Relaxed structures: amorphous In52Zn25Zr13Sn10 oxide

A learned potential made each cell by melting and quenching, and DFT then relaxed it at 0 K.

A cell of the glass, with its volume free (In20O58Sn4Zn10Zr5), relaxed in r2SCAN+rVV10:
97
Lattice="10.7258 0 0 0 10.7258 0 0 0 10.7258" pbc="T T T"
In 4.96 4.34 0.129
In 10.444 6.718 0.131
O 1.175 5.309 0.194
Sn 3.692 8.257 0.525
O 10.503 2.682 0.67
In 8.947 1.248 0.772
O 8.146 8.514 0.786
In 3.791 1.279 0.956
O 3.288 3.597 1.045
O 8.991 5.478 1.102
Zr 6.38 9.885 1.224
In 7.212 6.667 1.388
O 2.506 9.635 1.523
O 5.521 8.052 1.694
O 10.661 10.551 1.755
O 3.053 6.902 1.917
O 7.75 2.647 1.957
O 5.475 0.723 2.126
In 2.159 5.002 2.068
O 5.754 5.243 2.125
In 9.648 3.712 2.207
O 0.079 7.677 2.183
O 7.996 10.566 2.43
Sn 9.333 9.043 2.52
O 2.707 1.778 2.698
Zn 6.847 4.017 3.095
O 0.458 4.716 3.11
In 2.021 8.376 3.227
Zn 6.905 1.366 3.312
O 8.254 7.368 3.25
Sn 1.05 0.971 3.388
In 4.69 6.455 3.427
O 10.058 1.93 3.472
O 3.236 4.914 3.947
In 9.996 6.192 3.898
O 8.553 4.47 3.993
O 3.903 8.183 4.242
O 1.547 10.044 4.344
In 3.65 2.77 4.458
O 5.74 3.304 4.494
O 9.686 9.313 4.548
O 1.119 7.05 4.678
O 7.631 1.29 5.103
O 1.76 1.869 5.115
O 4.324 0.88 5.191
In 9.382 2.898 5.191
O 6.026 6.4 5.177
Zn 7.676 7.481 5.158
O 6.93 9.279 5.646
In 2.2 5.543 5.783
O 0.331 4.284 5.879
O 9.29 6.625 5.943
Zr 8.741 10.427 5.946
In 4.973 8.143 5.993
In 2.658 0.033 6.121
In 6.449 4.248 6.196
In 0.161 8.178 6.212
In 5.97 0.529 6.345
O 3.376 3.86 6.45
O 10.08 1.3 6.463
Zn 1.2 2.642 6.798
O 8.487 3.822 6.922
O 3.474 6.927 6.908
O 1.599 9.335 7.104
O 4.636 9.784 7.267
O 5.829 2.358 7.415
Sn 10.031 5.201 7.398
O 9.431 9.166 7.38
O 0.901 6.473 7.494
O 2.561 1.486 7.749
O 7.738 0.378 7.836
O 5.899 5.243 7.853
Zr 3.97 2.781 8.088
Zn 2.248 7.872 8.192
In 9.402 1.938 8.332
O 0.229 3.449 8.442
Zn 4.151 5.893 8.375
Zn 7.091 6.414 8.762
O 7.04 8.306 8.794
Zn 5.241 9.026 8.928
O 9.103 5.878 9.058
O 3.349 4.335 9.231
Zn 6.597 1.557 9.263
Zr 8.633 9.439 9.256
O 10.034 0.392 9.717
O 4.515 7.273 9.71
O 8.151 2.616 9.818
O 2.182 8.624 9.928
O 4.968 2.289 10.07
O 10.337 8.61 10.068
In 1.437 3.32 10.249
Zn 8.354 4.417 10.245
O 7.399 0.077 10.421
O 6.651 5.424 10.432
O 2.04 1.206 10.497
O 4.751 9.967 10.607
Zr 1.027 10.16 10.653

A cell of the glass, with its volume free (In22O61Sn4Zn10Zr5), relaxed in r2SCAN+rVV10:
102
Lattice="10.9111 0 0 0 10.9111 0 0 0 10.9111" pbc="T T T"
O 6.298 4.046 0.078
O 2.622 10.587 0.059
O 3.229 7.943 0.198
Zr 10.424 3.322 0.259
O 4.312 5.68 0.31
In 5.341 8.041 0.289
O 9.384 10.388 0.259
O 8.743 2.316 0.374
In 7.759 5.755 0.52
O 0.842 1.717 0.667
O 0.772 8.939 0.822
O 6.565 0.843 0.858
O 9.458 7.21 1.08
O 3.76 2.486 1.323
Zn 4.919 4.151 1.414
In 8.456 0.684 1.726
O 1.646 5.801 1.73
O 6.536 7.147 1.747
Zn 9.959 9.029 1.72
Sn 2.527 9.349 1.765
O 4.689 9.504 1.782
In 5.018 0.702 2.113
O 10.279 4.119 2.134
O 7.629 4.636 2.26
In 1.927 2.012 2.516
In 10.602 6.203 2.465
O 3.099 0.29 2.97
O 3.102 7.852 3.129
O 9.141 10.097 3.061
O 4.803 5.073 3.183
O 8.265 1.871 3.431
O 1.056 9.596 3.416
In 2.787 5.745 3.517
Zr 6.696 6.113 3.457
Zn 5.024 8.737 3.542
Zr 8.825 3.748 3.65
O 0.283 1.733 3.758
O 5.276 1.847 3.888
O 2.463 3.647 3.893
O 8.861 6.264 3.853
O 6.148 10.266 4.196
O 0.579 6.809 4.275
Zn 4.464 3.504 4.383
In 10.452 10.821 4.549
O 7.099 4.496 4.678
O 6 7.525 4.733
Sn 1.883 8.371 4.774
In 4.159 0.338 5.024
In 7.055 1.146 5.006
O 10.257 4.303 5.067
In 0.972 2.918 5.367
Zn 7.415 9.208 5.42
O 3.622 9.271 5.385
O 2.945 6.631 5.533
Sn 9.872 6.241 5.623
O 8.67 10.795 5.866
O 2.76 1.55 5.998
O 0.769 9.559 6.058
O 8.01 2.643 6.184
O 4.93 3.683 6.241
O 8.851 7.999 6.199
O 0.033 1.307 6.514
In 4.687 7.678 6.47
O 5.585 0.781 6.559
Sn 6.825 4.262 6.618
O 1.701 4.04 6.96
O 0.266 6.806 7.039
O 8.555 5.489 7.095
O 6.288 8.967 7.183
In 1.702 0.247 7.334
O 5.911 6.041 7.301
In 9.075 1.378 7.466
In 2.169 6.004 7.498
In 10.411 8.724 7.533
In 3.67 2.834 7.591
In 7.505 7.349 7.948
O 3.471 7.496 8.166
O 3.532 10.307 8.181
Zr 5.515 10.681 8.299
Zn 0.86 3.362 8.552
O 6.992 3.774 8.565
Zn 8.936 4.397 8.642
O 2.104 1.865 8.699
O 7.596 0.622 8.789
O 3.459 4.668 8.828
O 0.662 9.991 8.83
O 9.975 2.778 8.884
O 9.066 8.269 9.083
O 4.879 1.71 9.251
In 5.398 5.161 9.355
In 2.461 8.899 9.428
O 1.2 6.982 9.54
O 6.693 6.757 9.879
O 6.107 9.513 9.919
Zn 8.037 9.871 9.934
In 6.887 2.211 10.16
Zn 10.302 7.09 10.218
O 1.21 4.192 10.314
O 9.464 5.151 10.33
In 3.081 1.616 10.465
Zr 2.388 5.826 10.772
Zn 0.401 10.716 10.782

A cell of the glass, with its volume free (In20O58Sn4Zn10Zr5), relaxed in r2SCAN+rVV10:
97
Lattice="10.74 0 0 0 10.74 0 0 0 10.74" pbc="T T T"
Sn 3.407 0.855 0.05
O 7.488 3.353 0.357
O 0.842 7.512 0.522
O 4.079 6.825 0.712
Sn 9.505 10.363 0.847
O 4.868 4.035 0.87
Zr 5.92 5.775 0.938
In 6.702 1.419 0.971
O 2.398 2.176 1.14
In 4.753 8.948 1.133
O 10.285 2.87 1.331
O 1.909 4.821 1.414
O 4.816 0.35 1.63
Zr 2.333 6.699 1.668
O 9.633 5.782 1.787
O 7.8 10.405 2.012
In 8.579 3.884 2.165
O 6.01 7.679 2.188
In 3.497 3.786 2.409
O 10.583 10.651 2.504
O 2.983 8.537 2.591
In 0.879 2.008 2.709
O 6.886 5.185 2.652
O 7.63 2.1 2.919
O 9.454 8.275 3.174
O 3.559 5.733 3.392
In 7.406 8.803 3.369
In 1.096 9.179 3.355
O 2.245 0.504 3.582
O 4.717 2.632 3.615
O 1.09 6.812 3.588
In 4.318 0.573 3.738
Zn 8.84 0.618 3.681
Sn 9.89 6.434 3.706
In 4.541 7.531 3.907
O 1.972 3.62 3.997
O 5.268 9.539 4.12
O 9.185 4.543 4.174
O 10.39 1.654 4.358
Zn 6.715 2.309 4.589
In 7.27 5.584 4.714
O 6.442 7.448 4.892
Zr 2.076 5.48 5.127
O 7.939 10.082 5.052
O 1.231 9.391 5.416
In 1.319 0.724 5.463
O 6.199 4.107 5.536
O 3.289 7.234 5.509
O 5.335 1.123 5.626
Zn 9.855 3.069 5.562
In 4.278 3.205 5.615
O 9.072 6.677 5.66
O 8.135 2.284 6.068
In 6.029 9.381 6.118
O 2.936 1.752 6.404
O 0.483 4.156 6.408
O 1.024 6.669 6.525
O 3.215 4.678 6.584
Zn 8.277 0.52 6.659
Sn 2.247 8.296 6.86
Zn 8.962 8.257 6.862
O 0.204 1.462 6.966
Zn 6.95 3.346 7.224
O 4.071 9.601 7.164
In 10.222 5.595 7.515
O 6.976 8.118 7.59
O 6.491 0.097 7.744
Zr 4.571 0.944 7.716
In 1.689 2.901 7.733
O 5.167 2.894 7.754
O 9.159 9.992 7.792
O 8.268 4.442 8.085
O 1.168 9.26 8.209
Zn 3.603 5.549 8.37
O 9.255 7.079 8.55
O 3.076 7.363 8.5
In 0.132 0.275 8.628
In 7.166 6.284 8.603
O 2.775 1.13 8.891
Zn 4.438 8.598 8.93
O 2.682 3.99 9.25
In 7.551 9.655 9.2
O 0.11 2.418 9.293
O 5.404 5.426 9.263
Zn 4.77 3.52 9.688
In 9.009 3.228 9.756
O 10.399 5.035 9.784
O 5.176 1.489 10.012
Zn 1.534 8.826 10.033
O 5.879 8.865 10.105
O 8.323 0.747 10.307
O 3.259 9.619 10.538
O 8.94 8.714 10.643
O 0.495 10.521 10.597
In 1.113 3.67 10.698
O 7.632 6.223 10.673
Zr 9.647 6.771 10.728

A cell of the glass, with its volume free (In20O58Sn4Zn10Zr5), relaxed in r2SCAN+rVV10:
97
Lattice="10.7087 0 0 0 10.7087 0 0 0 10.7087" pbc="T T T"
O 3.446 9.885 0.112
In 1.794 5.596 0.198
O 5.744 7.835 0.206
Zn 1.09 1.966 0.283
O 2.207 7.629 0.256
O 8.92 9.539 0.64
Sn 6.457 5.876 0.777
O 6.089 0.484 0.964
O 8.759 1.836 1.347
O 1.423 3.8 1.366
O 6.545 3.796 1.369
In 3.928 8.176 1.393
In 7.011 9.179 1.38
O 0.333 6.283 1.611
O 4.008 1.937 1.802
O 9.267 4.449 1.864
Zn 1.008 8.004 1.913
O 4.816 5.875 2.041
O 1.047 0.936 2.072
In 9.736 0.187 2.166
Zn 4.807 3.788 2.31
O 7.384 7.077 2.278
Zn 2.27 2.367 2.581
O 5.331 9.066 2.698
In 8.025 3.104 2.913
O 2.567 8.663 2.864
In 5.142 0.47 2.995
Zr 0.28 4.807 2.992
O 10.586 9.141 2.98
O 7.905 9.861 3.289
Zn 1.645 10.276 3.505
In 8.964 7.998 3.639
O 2.003 5.656 3.851
In 5.902 6.523 3.855
O 6.616 1.648 3.971
O 1.386 3.208 4.105
O 9.445 1.217 4.172
O 4.297 3.558 4.158
O 7.035 4.618 4.179
O 9.574 3.768 4.319
O 10.075 6.34 4.376
O 3.778 10.643 4.465
Zn 3.507 8.625 4.627
Sn 7.895 0.266 5.011
O 1.209 0.627 5.096
Zn 1.123 6.924 5.129
O 4.332 6.958 5.113
O 7.566 7.139 5.056
Zr 2.782 4.402 5.252
Zr 0.014 2.309 5.431
In 5.9 3.246 5.537
O 1.697 8.637 5.499
Zr 8.679 5.172 5.584
O 9.144 9.346 5.756
In 3.078 0.94 6.141
O 6.598 9.961 6.335
O 7.643 1.738 6.461
In 0.417 9.846 6.539
O 1.944 2.861 6.617
O 1.826 5.74 6.559
O 4.882 1.788 6.733
O 7.204 4.358 6.723
O 10.011 3.897 6.775
O 4.334 4.547 6.804
Sn 7.684 8.221 6.777
Zn 3.794 6.545 7.02
O 10.327 1.114 7.204
O 8.852 6.512 7.295
O 6.144 7.13 7.584
O 2.18 10.604 7.695
Sn 6.342 0.821 7.772
Zn 9.003 2.481 7.973
In 0.944 4.484 8.01
O 3.412 7.899 8.317
Zn 1.225 1.447 8.501
In 7.054 5.346 8.474
O 0.104 8.783 8.486
O 8.053 8.821 8.687
In 4.191 3.695 8.759
O 5.205 10.407 8.94
In 5.276 8.364 8.975
O 7.958 0.946 9.053
O 2.623 4.891 9.197
In 9.503 7.299 9.179
O 5.578 2.206 9.324
O 8.096 3.606 9.34
In 2.045 9.159 9.341
O 0.136 2.965 9.443
O 0.071 5.732 9.545
In 9.461 10.307 9.468
O 2.872 2.063 9.711
O 5.46 5.178 9.807
O 0.643 0.208 10.054
O 8.084 6.125 10.261
Zr 4.293 0.899 10.538
In 9.583 4.332 10.595
In 7.217 2.156 10.699

A cell of the glass, with its volume free (In20O59Sn4Zn9Zr6), relaxed in r2SCAN+rVV10:
98
Lattice="10.8296 0 0 0 10.8296 0 0 0 10.8296" pbc="T T T"
In 10.754 6.273 0.036
O 7.346 0.333 0.143
O 10.042 2.041 0.093
O 5.733 4.874 0.254
O 4.415 9.685 0.282
In 7.127 6.605 0.378
O 9.756 10.221 0.52
In 3.575 5.321 0.635
O 8.927 5.547 0.843
In 3.423 0.709 0.891
O 1.481 4.937 1.025
In 0.836 2.982 1.076
In 2.543 8.292 1.119
O 7.802 2.842 1.294
Zr 6.18 9.904 1.254
Sn 8.916 1.022 1.391
In 5.673 2.897 1.374
O 0.656 7.409 1.602
O 7.546 8.421 1.622
O 5.167 0.869 2.206
O 3.988 3.882 2.183
O 3.714 6.759 2.18
O 2.55 10.093 2.212
O 2.1 1.862 2.549
O 10.23 3.833 2.51
O 6.748 6.048 2.455
In 8.257 4.568 2.795
O 7.804 0.28 2.907
O 10.338 1.029 2.958
In 0.577 5.805 2.983
O 5.562 9.188 3.127
O 6.403 3.51 3.429
In 4.914 5.462 3.41
Sn 1.395 0.231 3.545
Zr 7.009 7.859 3.494
Zn 3.04 3.094 3.799
O 9.326 6.153 3.832
Zn 9.415 10.341 4.091
In 4.668 10.807 4.073
O 1.319 4.184 4.244
O 0.36 9.498 4.198
In 7.178 1.777 4.254
In 10.594 2.813 4.325
O 1.608 6.884 4.541
O 8.317 8.82 4.679
O 5.813 6.853 4.773
O 8.612 3.163 4.931
O 3.977 4.538 5.005
O 2.937 10.134 5.011
O 3.92 1.744 5.078
O 0.972 1.368 5.248
O 6.28 0.328 5.424
Zn 2.318 5.363 5.433
In 9.274 7.092 5.632
Zr 1.607 8.564 5.59
O 9.209 0.361 5.939
Zn 4.767 3.255 6.187
In 7.603 9.903 6.482
Zn 5.993 6.522 6.59
O 10.664 8.163 6.621
O 6.247 4.471 6.836
Zr 3.208 0.618 6.861
O 7.616 7.75 6.942
In 8.141 3.592 6.977
Sn 0.01 0.892 7.074
O 9.398 5.435 7.056
O 1.39 10.184 7.107
O 2.01 4.791 7.202
O 10.117 2.806 7.294
O 2.413 7.909 7.378
O 1.802 1.764 7.844
O 4.544 2.108 7.751
Zr 0.207 4.559 7.926
O 4.287 10.185 7.937
O 5.022 6.655 8.213
Zn 8.485 6.867 8.407
O 7.267 10.612 8.384
In 2.936 6.201 8.47
Zr 0.691 8.669 8.538
O 10.205 10.575 8.688
O 7.313 2.887 8.865
Zn 6.009 1.258 8.959
In 5.724 4.547 8.972
O 0.777 6.541 8.959
Zn 3.124 2.513 9.219
In 4.724 8.625 9.213
O 7.626 5.514 9.369
O 3.577 4.408 9.472
O 9.555 8.082 9.459
O 10.565 4.309 9.8
Sn 8.473 9.798 9.799
O 6.689 8.502 10.136
O 1.558 9.354 10.196
O 3.416 7.21 10.292
Zn 0.487 0.243 10.369
In 8.628 3.726 10.366
O 4.795 1.892 10.493
O 1.91 1.625 10.626

A cell of the glass, with its volume free (In22O61Sn4Zn10Zr5), relaxed in r2SCAN+rVV10:
102
Lattice="11.0512 0 0 0 11.0512 0 0 0 11.0512" pbc="T T T"
In 9.853 3.282 0.106
O 1.689 5.662 0.058
Zn 8.195 8.466 0.085
O 4.328 8.967 0.121
Zn 6.254 5.73 0.179
O 0.733 2.582 0.358
Sn 11.021 6.771 0.589
O 5.76 1.625 0.937
O 1.481 8.226 0.992
O 6.895 7.404 1.066
O 7.439 10.138 1.082
In 3.296 7.115 1.16
Zn 1.582 1.233 1.469
Zn 5.69 9.125 1.581
In 1.568 4.15 1.666
O 3.37 2.971 1.891
O 8.929 2.914 2.029
O 5.994 4.827 2.009
O 10.965 5.358 2.071
O 10.247 11.007 2.203
O 9.987 7.893 2.272
O 2.149 10.773 2.396
In 0.58 9.388 2.56
O 2.988 5.53 2.674
O 4.576 7.811 2.734
In 6.261 1.003 2.753
Zn 7.504 3.869 2.858
O 0.695 2.501 3.029
In 8.726 9.688 3.018
In 6.485 6.725 3.079
O 5.252 10.375 3.193
Sn 9.819 1.66 3.305
Zr 4.396 4.064 3.332
In 9.974 6.261 3.626
O 8.059 0.621 3.655
O 6.014 2.741 3.894
O 8.098 5.478 3.892
O 1.975 8.379 3.862
O 7.34 8.443 3.896
In 3.325 9.98 3.879
Zn 3.349 6.957 4.052
O 5.199 5.643 4.52
O 10.468 9.37 4.525
In 1.568 2.107 4.898
O 3.067 3.626 4.858
Zn 6.136 9.5 4.931
O 10.592 1.102 5.051
O 0.252 6.147 5.142
O 8.705 2.954 5.157
Zn 0.744 7.939 5.328
O 2.233 0.185 5.406
In 6.943 1.797 5.729
O 4.327 9.475 5.71
Zn 7.99 4.8 5.795
O 3.187 6.729 5.946
O 7.052 10.74 6.005
O 0.552 3.435 6.132
In 1.845 5.061 6.052
Zr 11.019 10.47 6.214
O 4.935 1.462 6.441
Zr 5.182 5.857 6.572
O 7.094 6.473 6.571
Sn 9.971 2.536 6.912
O 6.143 3.854 6.886
O 1.234 8.996 6.883
Sn 3.679 11.022 6.875
O 0.115 0.99 7.463
O 8.189 1.645 7.55
O 8.976 4.352 7.485
O 3.752 4.736 7.504
Zn 2.908 8.072 7.479
O 9.661 9.724 7.497
O 2.824 1.501 7.925
Zr 4.35 2.882 7.903
In 7.83 10.489 7.862
O 1.455 5.567 8.022
O 10.035 6.976 8.006
O 4.634 7.088 8.222
In 8.057 6.701 8.397
O 3.665 9.782 8.426
In 10.666 5.097 8.645
In 7.425 3.384 8.744
In 0.01 8.631 8.816
O 10.713 3.012 8.954
O 7.416 8.479 9.219
O 6.25 10.784 9.159
In 1.153 1.487 9.327
In 5.345 8.786 9.331
O 5.596 2.482 9.399
Zr 3.02 5.713 9.356
O 2.071 7.778 9.356
O 7.117 5.27 9.584
O 3.172 3.625 9.668
O 0.712 10.441 9.685
O 8.315 2.256 10.302
In 2.493 9.739 10.431
O 9.93 5.311 10.614
O 10.012 8.156 10.614
In 7.088 0.705 10.744
O 2.713 0.825 10.797
O 4.39 6.058 10.832
In 4.103 2.373 11.031
